Relaxed surfaces of La2Pt3Si (Pmm2)

Miller indices refer to the conventional cell with roughly a = 4.0 Å, b = 4.3 Å, c = 7.8 Å. A slab's termination, or an adsorbate's site, needn't be the most stable one. Unless it was free, the lattice is the bulk crystal's, which may come from another functional.

A (013) slab (20 La, 30 Pt and 10 Si atoms), relaxed in r2SCAN with the first 12 atoms held:
60
Lattice="8.0864 0 0 0 14.9959 0 0 0 24.924" pbc="T T F"
Pt 2.022 8.655 12.255
Pt 6.065 8.655 12.255
Si 2.022 13.539 12.444
Si 6.065 13.539 12.444
La 0 3.526 12.47
La 4.043 3.526 12.47
Pt 2.022 5.96 12.577
Pt 6.065 5.96 12.577
La 0 10.954 12.585
La 4.043 10.954 12.585
Pt 2.022 0.906 12.669
Pt 6.065 0.906 12.669
Si 1.244 6.369 7.949
Si 6.842 6.369 7.949
Pt 2.117 1.329 7.979
Pt 5.97 1.329 7.979
La 0 3.355 8.135
Pt 2.052 13.673 8.126
Pt 6.034 13.673 8.126
La 4.043 11.366 8.248
La 0 11.464 8.185
La 4.043 3.51 8.272
Pt 1.446 8.709 8.428
Pt 6.641 8.709 8.428
Pt 1.967 5.098 9.827
Pt 6.12 5.098 9.827
La 4.043 7.316 10.129
La 0 14.956 10.134
La 4.043 14.967 10.161
Si 2.183 9.949 10.251
Si 5.904 9.949 10.251
Pt 2.011 12.312 10.428
Pt 6.075 12.312 10.428
Pt 2.038 2.449 10.484
Pt 6.049 2.449 10.484
La 0 7.315 10.743
La 4.043 7.169 14.421
Pt 2.022 12.319 14.418
Pt 6.064 12.319 14.418
Si 2.099 2.096 14.715
Si 5.988 2.096 14.715
La 0 14.557 14.817
Pt 2.089 4.45 14.903
Pt 5.997 4.45 14.903
La 0 7.094 14.869
Pt 1.932 9.694 14.888
Pt 6.154 9.694 14.888
La 4.043 14.501 14.954
Pt 2.307 7.723 16.643
Pt 5.78 7.723 16.643
Pt 1.846 0.838 16.725
Pt 6.24 0.838 16.725
La 0 3.364 16.744
La 4.043 10.786 16.706
La 0 10.988 16.745
Si 2.779 5.489 17.009
Si 5.308 5.489 17.009
Pt 1.998 13.109 16.987
Pt 6.088 13.109 16.987
La 4.043 2.758 17.147

A (223) slab (18 La, 27 Pt and 9 Si atoms), relaxed in r2SCAN with the first 21 atoms held:
54
Lattice="5.8826 0 0 2.4541 17.8843 0 0 0 27.1557" pbc="T T F"
Pt 3.266 4.677 11.544
La 4.656 7.877 11.669
Si 6.045 10.831 11.654
Pt 1.714 9.208 12.422
La 3.104 12.103 12.374
Pt 4.493 15.076 12.369
Pt 6.045 12.896 12.822
Si 0.487 1.166 12.931
La 7.434 16.095 12.946
Pt 4.818 5.411 13.647
La 3.428 2.437 13.651
Pt 4.493 17.427 13.7
Pt 0.487 3.23 14.1
La 1.877 6.43 14.224
Si 3.266 9.384 14.209
La 6.207 10.656 14.929
Pt 7.597 13.629 14.925
Pt 4.818 7.761 14.978
Pt 3.266 11.449 15.378
La 4.656 14.649 15.502
Si 6.045 17.603 15.487
Si 5.311 3.635 8.398
La 2.766 5.371 8.575
Pt 4.352 8.157 8.835
Pt 5.751 5.885 8.984
Pt 1.372 2.454 9.103
La 1.577 9.361 9.244
Si 2.931 12.221 9.179
Pt 4.548 10.655 9.817
La 5.937 13.57 9.905
Si 3.544 2.737 10.055
Pt 7.342 16.434 10.135
Pt 3.004 14.285 10.198
La 4.439 17.629 10.472
Pt 1.645 6.915 10.946
Pt 4.937 1.082 11.029
La 6.302 4.026 11.316
La 0.615 0.983 16.201
Pt 2.079 3.89 16.17
Pt 7.538 15.966 16.452
Pt 3.561 1.712 16.724
La 4.994 4.979 16.686
Si 6.263 7.938 16.924
Pt 2.01 6.34 17.224
La 3.328 9.167 17.411
Pt 4.836 12.174 17.484
Pt 6.384 10.076 17.8
La 1.869 13.238 17.884
Si 3.113 16.251 18.332
Pt 4.737 14.641 18.395
Pt 5.2 2.771 18.609
La 6.072 17.4 18.749
La 2.141 3.611 18.989
Pt 0.838 0.582 19.072

A (112) slab (10 La, 15 Pt and 5 Si atoms), relaxed in r2SCAN with the first 11 atoms held:
30
Lattice="5.8826 0 0 -0.3248 9.7497 0 0 0 26.9878" pbc="T T F"
Pt 1.714 5.626 11.43
Pt 3.266 3.405 11.593
La 4.656 6.561 12.136
Si 0.162 9.492 12.508
Pt 1.714 7.782 13.057
La 3.428 0.909 13.389
Pt 4.818 3.857 13.774
Pt 0.487 1.635 13.937
La 1.877 4.792 14.48
Si 3.266 7.722 14.852
Pt 4.818 6.013 15.402
Si 5.342 2.838 8.345
Pt 1.42 1.574 8.841
La 2.791 4.557 8.786
Pt -0.108 4.98 9.266
Pt 4.373 7.249 9.377
Si 3.576 1.701 9.848
La 1.612 8.474 9.889
Pt 4.583 9.636 10.629
La 0.422 2.766 11.276
La 0.297 8.891 15.716
Pt 2.083 2.054 16.087
Pt 3.237 9.549 16.329
La 4.99 3.057 16.74
Si 0.347 6.014 17.396
Pt 1.955 4.355 17.452
La 3.303 7.087 18.017
Pt 5.205 0.587 18.334
Pt 0.504 8.091 18.49
La 2.139 1.365 18.823

A (010) slab (16 La, 24 Pt and 8 Si atoms), relaxed in r2SCAN with the first 24 atoms held:
48
Lattice="7.7818 0 0 0 8.0864 0 0 0 30.5953" pbc="T T F"
La 7.775 0 12.093
Pt 2.488 2.022 12.093
Pt 5.19 2.022 12.093
La 7.775 4.043 12.093
Pt 2.488 6.065 12.093
Pt 5.19 6.065 12.093
La 4.019 0 14.229
Si 1.455 2.022 14.229
Pt 6.864 2.022 14.229
La 4.019 4.043 14.229
Si 1.455 6.065 14.229
Pt 6.864 6.065 14.229
La 7.775 0 16.366
Pt 2.488 2.022 16.366
Pt 5.19 2.022 16.366
La 7.775 4.043 16.366
Pt 2.488 6.065 16.366
Pt 5.19 6.065 16.366
La 4.019 0 18.502
Si 1.455 2.022 18.502
Pt 6.864 2.022 18.502
La 4.019 4.043 18.502
Si 1.455 6.065 18.502
Pt 6.864 6.065 18.502
La 7.762 0 7.906
Pt 2.352 2.022 7.946
La 7.766 4.043 7.912
Pt 2.352 6.065 7.946
Pt 5.049 2.02 7.961
Pt 5.049 6.067 7.961
La 4.01 0 9.861
Pt 6.841 2.02 9.911
La 4.012 4.043 9.862
Pt 6.841 6.067 9.911
Si 1.382 2.018 10.017
Si 1.382 6.069 10.017
La 7.687 0 20.488
Pt 2.561 1.888 20.646
Pt 2.561 6.198 20.646
Pt 5.269 2.137 20.734
Pt 5.269 5.949 20.734
La 0.094 4.043 20.801
La 3.888 4.043 22.417
La 4.523 0 22.691
Pt 7.155 1.858 22.677
Pt 7.155 6.229 22.677
Si 1.645 1.253 22.814
Si 1.645 6.833 22.814

A (001) slab (4 La, 6 Pt and 2 Si atoms), relaxed in r2SCAN with the first 4 atoms held:
12
Lattice="4.0432 0 0 0 4.2729 0 0 0 29.529" pbc="T T F"
La 0 0 13.016
Pt 2.022 2.136 13.927
Pt 2.022 0 15.602
La 0 2.136 16.773
Pt 2.022 0 7.878
La 0 2.136 8.944
Pt 2.022 0 10.503
Si 2.022 2.136 11.553
Pt 2.022 0 18.329
Si 2.022 2.136 19.282
La 0 0 20.733
Pt 2.022 2.136 21.609

A (114) slab (14 La, 21 Pt and 7 Si atoms), relaxed in r2SCAN with the first 14 atoms held:
42
Lattice="5.8826 0 0 -0.6496 14.091 0 0 0 27.3996" pbc="T T F"
Pt 4.493 4.505 12.055
La -0.325 13.495 12.333
Pt 1.389 8.445 12.686
Si -0.162 10.24 12.736
La 1.552 5.152 13.032
Pt 2.617 13.998 13.092
Pt 1.714 2.056 13.677
La 2.779 11.047 13.955
Pt 4.493 5.997 14.307
Si 2.941 7.792 14.358
La 4.656 2.703 14.654
Pt -0.162 11.55 14.714
Pt 4.168 13.699 15.299
La 0 8.599 15.577
Pt 4.261 1.668 8.233
Si 2.277 2.99 8.244
La 4.198 12.706 8.492
Pt 4.288 9.771 8.694
Si 0.589 1.36 9.111
La 5.515 4.411 9.108
Pt 1.137 13.388 9.437
Pt 2.616 4.678 9.865
La 1.197 10.057 9.867
Pt 1.179 6.882 10.489
La 3.336 1.861 10.957
Pt 4.183 10.853 11.09
Si 2.624 12.647 11.137
Pt 0.348 2.443 11.288
La 4.267 7.587 11.401
Si 0.096 5.308 16.002
Pt 1.615 3.488 16.051
La 1.918 0.221 16.173
Pt 2.914 9.149 16.284
Pt 1.534 11.445 16.854
Pt 4.764 1.285 17.347
La 3.025 6.281 17.288
Si 3.153 2.846 17.7
La 4.39 11.77 17.7
Pt 0.095 6.609 17.952
Pt 4.781 9.006 18.208
La 0.188 3.71 18.71
Pt 3.148 4.294 19.451

A (110) slab (10 La, 15 Pt and 5 Si atoms), relaxed in r2SCAN with the first 12 atoms held:
30
Lattice="5.8826 0 0 0 7.7818 0 0 0 28.8557" pbc="T T F"
Pt 1.714 2.592 12.225
La 4.656 3.763 12.225
Pt 1.714 5.293 12.225
La 0.325 0.007 13.694
Pt 3.266 0.917 13.694
Si 3.266 6.327 13.694
Pt 4.818 2.592 15.162
La 1.877 3.763 15.162
Pt 4.818 5.293 15.162
La 3.428 0.007 16.63
Pt 0.487 0.917 16.63
Si 0.487 6.327 16.63
La 0.011 0.028 7.93
Pt 2.931 0.923 8.019
Si 2.833 6.377 7.964
Pt 4.556 5.326 9.166
Pt 4.528 2.668 9.303
La 1.615 3.802 9.348
Pt 0.209 0.912 10.71
Si 0.23 6.317 10.673
La 3.157 0.049 10.808
La 4.966 3.72 18.044
Pt 2.052 2.579 18.125
Pt 1.97 5.31 18.189
Pt 3.508 0.834 19.58
La 0.545 7.677 19.642
Si 3.49 6.326 19.681
Pt 5.397 2.422 20.705
Pt 5.061 5.03 20.697
La 2.247 3.575 20.813

A (125) slab (18 La, 27 Pt and 9 Si atoms), relaxed in r2SCAN with the first 20 atoms held:
54
Lattice="9.1459 0 0 -0.4178 12.2377 0 0 0 26.2737" pbc="T T F"
La 0.998 5.883 11.247
Si 6.36 9.7 11.424
Pt 7.358 7.585 11.827
La 3.575 11.359 11.951
Pt 1.207 0.429 12.053
Pt 0.209 2.952 12.144
La 6.569 4.426 12.448
Si 2.786 8.243 12.625
Pt 3.784 6.128 13.028
La 0 9.901 13.152
Pt 5.78 1.494 13.346
Pt 6.36 11.209 13.254
La 2.994 2.968 13.649
Si 8.357 6.785 13.826
Pt 0.209 4.67 14.229
La 5.571 8.443 14.353
Pt 2.205 0.036 14.547
Pt 2.786 9.751 14.456
La 8.566 1.51 14.85
Si 4.782 5.327 15.027
Si 7.617 1.566 8.059
La 5.408 3.75 8.454
Pt 2.754 4.715 8.606
Pt 8.322 11.819 8.694
Si 5.428 0.545 8.763
Pt 1.743 7.123 8.847
La 8.298 8.672 9.018
Pt 5.847 10.639 9.397
La 1.829 2.14 9.47
Pt 8.176 3.313 9.568
Pt 7.143 5.833 9.75
La 4.493 7.413 10.105
Si 0.809 11.177 10.199
Pt 1.784 9.102 10.628
Pt 4.73 1.801 10.651
La 7.61 0.727 11.103
Pt 3.803 4.335 11.083
Pt 5.871 3.264 15.593
La 1.982 6.974 15.557
Pt 8.407 8.33 15.566
Pt 7.441 10.803 15.774
La 5.054 0.155 15.96
Pt 2.09 2.009 16.385
Si 0.671 3.864 16.576
La 7.478 5.827 16.857
Pt 4.777 6.917 16.887
Pt 4.005 9.538 16.872
La 1.006 10.89 17.091
Pt 7.676 0.601 17.472
Si 7.402 2.895 17.465
La 3.772 4.04 17.598
Pt 1.197 5.682 17.964
Pt 0.033 8.227 18.126
La 6.573 9.556 18.169
